Relaxed structures: Fm-3m Au(100) on Fm-3m CaTe(100)

5 cells of Au(100) on 2 of CaTe(100), with [031] along [001]; the film is strained by −2.2% and −2.2% in the plane and +3.4% along its normal. The learned potential PET-MAD placed the film on the substrate, for up to three pairs of terminations. DFT then relaxed up to 6 Å on each side of the interface, with the rest of the substrate held and the rest of the film rigid, and the same atoms of each slab alone.

The interface (Au30Ca12Te12), relaxed in r2SCAN+rVV10:
54
Lattice="4.497 4.497 0 -4.497 4.497 0 0 0 43.2" pbc="T T F"
Te -4.494 4.496 6.985
Te 0.003 4.496 6.985
Ca -2.244 2.248 7.149
Ca -2.244 6.745 7.149
Te -2.246 2.25 10.242
Ca -4.49 4.5 10.19
Ca 0.007 4.5 10.19
Te -2.246 6.747 10.242
Te 0 0 13.395
Ca -2.248 2.248 13.395
Ca 2.248 2.248 13.395
Te 0 4.497 13.395
Ca 0 0 16.575
Te -2.248 2.248 16.575
Te 2.248 2.248 16.575
Ca 0 4.497 16.575
Ca -2.24 2.25 19.726
Te -4.488 4.5 19.73
Ca -2.24 6.749 19.727
Te 0.008 4.5 19.768
Te -2.233 2.255 22.903
Te 2.258 2.259 22.905
Ca -4.482 4.499 22.89
Ca 0.011 4.509 22.995
Au 0.884 2.719 25.523
Au -1.797 3.671 25.526
Au 1.838 5.401 25.515
Au -0.846 6.354 25.518
Au 0.021 0.038 25.765
Au 0.023 4.538 27.596
Au -0.876 1.868 27.72
Au 2.69 3.639 27.718
Au -2.647 5.436 27.721
Au 0.92 7.204 27.718
Au 0.024 0.038 29.833
Au 0.92 2.745 29.81
Au -1.767 3.64 29.809
Au 1.815 5.433 29.809
Au -0.873 6.327 29.808
Au -0.876 1.837 31.93
Au 2.721 3.636 31.93
Au 0.023 4.535 31.93
Au -2.675 5.435 31.93
Au 0.922 7.234 31.93
Au 0.02 0.032 34.07
Au 0.919 2.73 34.07
Au -1.779 3.63 34.07
Au 1.818 5.428 34.07
Au -0.88 6.328 34.07
Au -0.878 1.831 36.199
Au 2.72 3.63 36.199
Au 0.021 4.529 36.199
Au -2.677 5.429 36.199
Au 0.921 7.227 36.199

The strained slab of Fm-3m Au(100) alone (Au30), relaxed in r2SCAN+rVV10:
30
Lattice="4.497 4.497 0 -4.497 4.497 0 0 0 24" pbc="T T F"
Au 0.025 0.038 6.761
Au 0.925 2.736 6.761
Au -1.774 3.635 6.761
Au 1.824 5.434 6.761
Au -0.875 6.333 6.761
Au -0.876 1.837 8.849
Au 2.722 3.636 8.849
Au 0.024 4.535 8.848
Au -2.675 5.435 8.849
Au 0.923 7.233 8.849
Au 0.022 0.039 10.958
Au 0.922 2.737 10.957
Au -1.776 3.637 10.957
Au 1.821 5.436 10.957
Au -0.877 6.335 10.957
Au -0.878 1.838 13.061
Au 2.719 3.637 13.061
Au 0.021 4.536 13.061
Au -2.677 5.436 13.061
Au 0.921 7.234 13.061
Au 0.018 0.033 15.2
Au 0.917 2.731 15.2
Au -1.781 3.63 15.2
Au 1.817 5.429 15.2
Au -0.881 6.329 15.2
Au -0.88 1.832 17.329
Au 2.718 3.631 17.329
Au 0.02 4.53 17.329
Au -2.678 5.429 17.329
Au 0.919 7.228 17.329
